Relaxed structures from a DFT study of these cases:
- Nb on Mo's site in MoSi2 (I4/mmm)
- Nb on Si's site in MoSi2 (I4/mmm)

They can include metastable forms and reference structures, such as a clean host or a free molecule. Learned potentials proposed many of the starting structures, and made any amorphous part.

A periodic cell (Mo74NbSi150), relaxed in r2SCAN:
225
Lattice="-16.0086 0 0 0 16.0086 0 -8.0043 8.0043 -11.7282" pbc="T T T"
Si -22.404 9.613 -10.435
Si -19.209 9.605 -10.439
Si -16.009 9.605 -10.44
Si -12.808 9.605 -10.439
Si -9.613 9.613 -10.435
Si -22.412 12.808 -10.439
Si -19.209 12.808 -10.439
Si -16.009 12.807 -10.44
Si -12.808 12.808 -10.439
Si -9.605 12.808 -10.439
Si -22.412 16.009 -10.44
Si -19.21 16.009 -10.44
Si -16.009 16.009 -10.44
Si -12.807 16.009 -10.44
Si -9.605 16.009 -10.44
Si -22.412 19.209 -10.439
Si -19.209 19.209 -10.439
Si -16.009 19.21 -10.44
Si -12.808 19.209 -10.439
Si -9.605 19.209 -10.439
Si -22.404 22.404 -10.435
Si -19.209 22.412 -10.439
Si -16.009 22.412 -10.44
Si -12.808 22.412 -10.439
Si -9.613 22.404 -10.435
Si -20.81 8.004 -9.106
Si -17.609 8.004 -9.107
Si -14.408 8.004 -9.107
Si -11.207 8.004 -9.106
Si -8.004 8.004 -9.104
Si -20.811 11.206 -9.107
Si -17.609 11.206 -9.107
Si -14.408 11.206 -9.107
Si -11.206 11.206 -9.107
Si -8.004 11.207 -9.106
Si -20.811 14.408 -9.107
Si -17.609 14.408 -9.107
Si -14.408 14.408 -9.107
Si -11.206 14.408 -9.107
Si -8.004 14.408 -9.107
Si -20.811 17.609 -9.107
Si -17.609 17.609 -9.107
Si -14.408 17.609 -9.107
Si -11.206 17.609 -9.107
Si -8.004 17.609 -9.107
Si -20.811 20.811 -9.107
Si -17.609 20.811 -9.107
Si -14.408 20.811 -9.107
Si -11.206 20.811 -9.107
Si -8.004 20.81 -9.106
Mo -19.208 6.403 -7.817
Mo -16.009 6.403 -7.819
Mo -12.809 6.403 -7.817
Mo -9.61 6.398 -7.81
Mo -6.398 6.398 -7.81
Mo -19.208 9.606 -7.817
Mo -16.009 9.605 -7.819
Mo -12.809 9.606 -7.817
Mo -9.61 9.61 -7.81
Mo -6.398 9.61 -7.81
Mo -19.21 12.807 -7.819
Mo -16.009 12.806 -7.82
Mo -12.807 12.807 -7.819
Mo -9.606 12.809 -7.817
Mo -6.403 12.809 -7.817
Mo -19.211 16.009 -7.82
Mo -16.009 16.009 -7.82
Mo -12.806 16.009 -7.82
Mo -9.605 16.009 -7.819
Mo -6.403 16.009 -7.819
Mo -19.21 19.21 -7.819
Mo -16.009 19.211 -7.82
Mo -12.807 19.21 -7.819
Mo -9.606 19.208 -7.817
Mo -6.403 19.208 -7.817
Si -17.609 4.803 -6.531
Si -14.408 4.803 -6.531
Si -11.206 4.802 -6.53
Si -8.004 4.803 -6.53
Si -4.802 4.802 -6.53
Si -17.609 8.004 -6.53
Si -14.408 8.004 -6.53
Si -11.206 8.004 -6.53
Si -8.004 8.004 -6.533
Si -4.803 8.004 -6.53
Si -17.609 11.206 -6.531
Si -14.408 11.206 -6.531
Si -11.206 11.206 -6.53
Si -8.004 11.206 -6.53
Si -4.802 11.206 -6.53
Si -17.61 14.407 -6.53
Si -14.407 14.407 -6.53
Si -11.206 14.408 -6.531
Si -8.004 14.408 -6.53
Si -4.803 14.408 -6.531
Si -17.61 17.61 -6.53
Si -14.407 17.61 -6.53
Si -11.206 17.609 -6.531
Si -8.004 17.609 -6.53
Si -4.803 17.609 -6.531
Si -19.21 6.404 -5.198
Si -16.009 6.404 -5.198
Si -12.807 6.404 -5.198
Si -9.605 6.403 -5.198
Si -6.403 6.403 -5.198
Si -19.21 9.605 -5.198
Si -16.009 9.605 -5.198
Si -12.807 9.605 -5.198
Si -9.605 9.605 -5.198
Si -6.403 9.605 -5.198
Si -19.211 12.807 -5.199
Si -16.009 12.807 -5.198
Si -12.807 12.807 -5.199
Si -9.605 12.807 -5.198
Si -6.404 12.807 -5.198
Si -19.21 16.009 -5.198
Si -16.009 16.009 -5.195
Si -12.807 16.009 -5.198
Si -9.605 16.009 -5.198
Si -6.404 16.009 -5.198
Si -19.211 19.211 -5.199
Si -16.009 19.21 -5.198
Si -12.807 19.211 -5.199
Si -9.605 19.21 -5.198
Si -6.404 19.21 -5.198
Mo -17.61 4.805 -3.911
Mo -14.407 4.805 -3.911
Mo -11.205 4.803 -3.909
Mo -8.004 4.802 -3.908
Mo -4.803 4.803 -3.909
Mo -17.609 8.004 -3.909
Mo -14.408 8.004 -3.909
Mo -11.206 8.004 -3.908
Mo -8.004 8.004 -3.908
Mo -4.802 8.004 -3.908
Mo -17.61 11.204 -3.911
Mo -14.407 11.204 -3.911
Mo -11.205 11.205 -3.909
Mo -8.004 11.206 -3.908
Mo -4.803 11.205 -3.909
Mo -17.615 14.402 -3.918
Mo -14.402 14.402 -3.918
Mo -11.204 14.407 -3.911
Mo -8.004 14.408 -3.909
Mo -4.805 14.407 -3.911
Mo -17.615 17.615 -3.918
Mo -14.402 17.615 -3.918
Mo -11.204 17.61 -3.911
Mo -8.004 17.609 -3.909
Mo -4.805 17.61 -3.911
Si -16.009 3.202 -2.622
Si -12.807 3.202 -2.621
Si -9.605 3.202 -2.621
Si -6.403 3.202 -2.621
Si -3.202 3.202 -2.621
Si -16.009 6.403 -2.621
Si -12.807 6.403 -2.621
Si -9.605 6.404 -2.621
Si -6.404 6.404 -2.621
Si -3.202 6.403 -2.621
Si -16.009 9.605 -2.621
Si -12.807 9.605 -2.621
Si -9.605 9.605 -2.621
Si -6.404 9.605 -2.621
Si -3.202 9.605 -2.621
Si -16.009 12.806 -2.622
Si -12.807 12.807 -2.621
Si -9.605 12.807 -2.621
Si -6.403 12.807 -2.621
Si -3.202 12.807 -2.621
Si -16.009 16.009 -2.624
Si -12.806 16.009 -2.622
Si -9.605 16.009 -2.621
Si -6.403 16.009 -2.621
Si -3.202 16.009 -2.622
Si -14.4 1.609 -1.294
Si -11.205 1.601 -1.289
Si -8.004 1.601 -1.288
Si -4.804 1.601 -1.289
Si -1.609 1.609 -1.294
Si -14.408 4.804 -1.289
Si -11.205 4.804 -1.289
Si -8.004 4.803 -1.288
Si -4.804 4.804 -1.289
Si -1.601 4.804 -1.289
Si -14.408 8.004 -1.288
Si -11.206 8.004 -1.288
Si -8.004 8.004 -1.289
Si -4.803 8.004 -1.288
Si -1.601 8.004 -1.288
Si -14.408 11.205 -1.289
Si -11.205 11.205 -1.289
Si -8.004 11.206 -1.288
Si -4.804 11.205 -1.289
Si -1.601 11.205 -1.289
Si -14.4 14.4 -1.294
Si -11.205 14.408 -1.289
Si -8.004 14.408 -1.288
Si -4.804 14.408 -1.289
Si -1.609 14.4 -1.294
Mo -12.788 0 0
Mo -9.602 0 0
Mo -6.407 0 0
Mo -3.221 0 0
Nb 0 0 0
Mo -12.801 3.208 0
Mo -9.604 3.202 0
Mo -6.405 3.202 0
Mo -3.208 3.208 0
Mo 0 3.221 0
Mo -12.806 6.405 0
Mo -9.605 6.404 0
Mo -6.404 6.404 0
Mo -3.202 6.405 0
Mo 0 6.407 0
Mo -12.806 9.604 0
Mo -9.605 9.605 0
Mo -6.404 9.605 0
Mo -3.202 9.604 0
Mo 0 9.602 0
Mo -12.801 12.801 0
Mo -9.604 12.806 0
Mo -6.405 12.806 0
Mo -3.208 12.801 0
Mo 0 12.788 0

A periodic cell (Mo75NbSi149), relaxed in r2SCAN:
225
Lattice="-16.0086 0 0 0 16.0086 0 -8.0043 8.0043 -11.7282" pbc="T T T"
Mo -11.229 8.027 -11.689
Mo -7.982 8.027 -11.689
Mo -11.229 20.789 -11.689
Mo -7.982 20.789 -11.689
Si -22.396 9.621 -10.431
Si -19.21 9.605 -10.441
Si -16.009 9.605 -10.441
Si -12.823 9.621 -10.431
Si -9.605 9.625 -10.417
Si -22.412 12.807 -10.441
Si -19.21 12.807 -10.443
Si -16.009 12.807 -10.443
Si -12.807 12.807 -10.441
Si -9.605 12.807 -10.441
Si -22.412 16.008 -10.441
Si -19.21 16.008 -10.443
Si -16.009 16.008 -10.443
Si -12.807 16.008 -10.441
Si -9.605 16.009 -10.441
Si -22.396 19.195 -10.431
Si -19.21 19.211 -10.441
Si -16.009 19.211 -10.441
Si -12.823 19.195 -10.431
Si -9.605 19.191 -10.417
Si -22.392 22.412 -10.417
Si -19.211 22.412 -10.441
Si -16.008 22.412 -10.441
Si -12.826 22.412 -10.417
Si -9.605 22.412 -10.385
Si -20.808 8.004 -9.102
Si -17.609 8.003 -9.107
Si -14.41 8.004 -9.102
Si -11.212 8.01 -9.085
Si -7.998 8.01 -9.085
Si -20.807 11.21 -9.107
Si -17.609 11.204 -9.111
Si -14.411 11.21 -9.107
Si -11.206 11.209 -9.102
Si -8.004 11.209 -9.102
Si -20.813 14.408 -9.111
Si -17.609 14.408 -9.112
Si -14.406 14.408 -9.111
Si -11.205 14.408 -9.107
Si -8.005 14.408 -9.107
Si -20.807 17.606 -9.107
Si -17.609 17.612 -9.111
Si -14.411 17.606 -9.107
Si -11.206 17.607 -9.102
Si -8.004 17.607 -9.102
Si -20.808 20.811 -9.102
Si -17.609 20.812 -9.107
Si -14.41 20.811 -9.102
Si -11.212 20.805 -9.085
Si -7.998 20.805 -9.085
Mo -19.21 6.403 -7.818
Mo -16.009 6.403 -7.818
Mo -12.809 6.403 -7.807
Mo -9.605 6.403 -7.817
Mo -6.402 6.403 -7.807
Mo -19.211 9.604 -7.821
Mo -16.008 9.604 -7.821
Mo -12.808 9.607 -7.815
Mo -9.605 9.607 -7.807
Mo -6.402 9.607 -7.815
Mo -19.212 12.805 -7.827
Mo -16.007 12.805 -7.827
Mo -12.805 12.807 -7.821
Mo -9.605 12.807 -7.818
Mo -6.405 12.807 -7.821
Mo -19.212 16.011 -7.827
Mo -16.007 16.011 -7.827
Mo -12.805 16.009 -7.821
Mo -9.605 16.009 -7.818
Mo -6.405 16.009 -7.821
Mo -19.211 19.212 -7.821
Mo -16.008 19.212 -7.821
Mo -12.808 19.209 -7.815
Mo -9.605 19.209 -7.807
Mo -6.402 19.209 -7.815
Si -17.609 14.408 -6.552
Si -17.609 4.804 -6.532
Si -14.41 4.802 -6.528
Si -11.206 4.802 -6.521
Si -8.004 4.802 -6.521
Si -4.801 4.802 -6.528
Si -17.609 8.003 -6.532
Si -14.41 8.004 -6.528
Si -11.206 8.005 -6.521
Si -8.004 8.005 -6.521
Si -4.801 8.004 -6.528
Si -17.609 11.203 -6.539
Si -14.406 11.205 -6.535
Si -11.206 11.208 -6.528
Si -8.004 11.208 -6.528
Si -4.804 11.205 -6.535
Si -14.404 14.408 -6.539
Si -11.205 14.408 -6.532
Si -8.006 14.408 -6.532
Si -4.806 14.408 -6.539
Si -17.609 17.613 -6.539
Si -14.406 17.611 -6.535
Si -11.206 17.608 -6.528
Si -8.004 17.608 -6.528
Si -4.804 17.611 -6.535
Si -19.21 6.403 -5.196
Si -16.009 6.403 -5.196
Si -12.808 6.403 -5.192
Si -9.605 6.403 -5.19
Si -6.402 6.403 -5.192
Si -19.21 9.599 -5.203
Si -16.009 9.599 -5.203
Si -12.802 9.6 -5.198
Si -9.605 9.606 -5.192
Si -6.408 9.6 -5.198
Si -19.213 12.804 -5.222
Si -16.005 12.804 -5.222
Si -12.8 12.807 -5.203
Si -9.605 12.807 -5.196
Si -6.41 12.807 -5.203
Si -19.213 16.012 -5.222
Si -16.005 16.012 -5.222
Si -12.8 16.008 -5.203
Si -9.605 16.009 -5.196
Si -6.41 16.008 -5.203
Si -19.21 19.217 -5.203
Si -16.009 19.217 -5.203
Si -12.802 19.215 -5.198
Si -9.605 19.209 -5.192
Si -6.408 19.215 -5.198
Mo -17.609 14.408 -3.954
Mo -17.609 4.804 -3.907
Mo -14.407 4.802 -3.909
Mo -11.206 4.803 -3.906
Mo -8.004 4.803 -3.906
Mo -4.803 4.802 -3.909
Mo -17.609 8.003 -3.907
Mo -14.407 8.005 -3.909
Mo -11.206 8.004 -3.906
Mo -8.004 8.004 -3.906
Mo -4.803 8.005 -3.909
Mo -17.609 11.19 -3.924
Mo -14.405 11.203 -3.914
Mo -11.207 11.206 -3.909
Mo -8.003 11.206 -3.909
Mo -4.805 11.203 -3.914
Mo -14.392 14.408 -3.924
Mo -11.204 14.408 -3.907
Mo -8.006 14.408 -3.907
Mo -4.818 14.408 -3.924
Mo -17.609 17.625 -3.924
Mo -14.405 17.612 -3.914
Mo -11.207 17.61 -3.909
Mo -8.003 17.61 -3.909
Mo -4.805 17.612 -3.914
Si -15.961 12.759 -2.667
Si -3.25 12.759 -2.667
Si -15.961 16.056 -2.667
Si -3.25 16.056 -2.667
Si -16.009 3.207 -2.622
Si -12.804 3.205 -2.622
Si -9.605 3.202 -2.619
Si -6.406 3.205 -2.622
Si -3.201 3.207 -2.622
Si -16.009 6.403 -2.62
Si -12.807 6.403 -2.619
Si -9.605 6.403 -2.619
Si -6.404 6.403 -2.619
Si -3.201 6.403 -2.62
Si -16.009 9.6 -2.622
Si -12.804 9.602 -2.622
Si -9.605 9.605 -2.619
Si -6.406 9.602 -2.622
Si -3.201 9.6 -2.622
Si -12.801 12.807 -2.622
Si -9.605 12.807 -2.62
Si -6.409 12.807 -2.622
Si -12.801 16.008 -2.622
Si -9.605 16.008 -2.62
Si -6.409 16.008 -2.622
Si -14.395 1.613 -1.287
Si -11.205 1.601 -1.287
Si -8.005 1.601 -1.287
Si -4.815 1.613 -1.287
Si -1.601 1.582 -1.295
Si -14.408 4.803 -1.287
Si -11.205 4.804 -1.287
Si -8.005 4.804 -1.287
Si -4.803 4.803 -1.287
Si -1.601 4.803 -1.288
Si -14.408 8.003 -1.287
Si -11.205 8.003 -1.287
Si -8.005 8.003 -1.287
Si -4.803 8.003 -1.287
Si -1.601 8.004 -1.288
Si -14.395 11.194 -1.287
Si -11.205 11.206 -1.287
Si -8.005 11.206 -1.287
Si -4.815 11.194 -1.287
Si -1.601 11.224 -1.295
Si -14.426 14.408 -1.295
Si -11.205 14.408 -1.288
Si -8.005 14.408 -1.288
Si -4.784 14.408 -1.295
Nb -1.601 14.408 -1.312
Mo -12.812 0 0
Mo -9.605 -0.001 0
Mo -6.398 0 0
Mo -12.805 3.204 0
Mo -9.605 3.2 -0.001
Mo -6.405 3.204 0
Mo -3.202 3.197 0
Mo 0 3.197 0
Mo -12.808 6.403 -0.001
Mo -9.605 6.403 -0.001
Mo -6.402 6.403 -0.001
Mo -3.201 6.403 0
Mo -0.001 6.403 0
Mo -12.805 9.603 0
Mo -9.605 9.607 -0.001
Mo -6.405 9.603 0
Mo -3.202 9.61 0
Mo 0 9.61 0
Mo -12.812 12.807 0
Mo -9.605 12.808 0
Mo -6.398 12.807 0
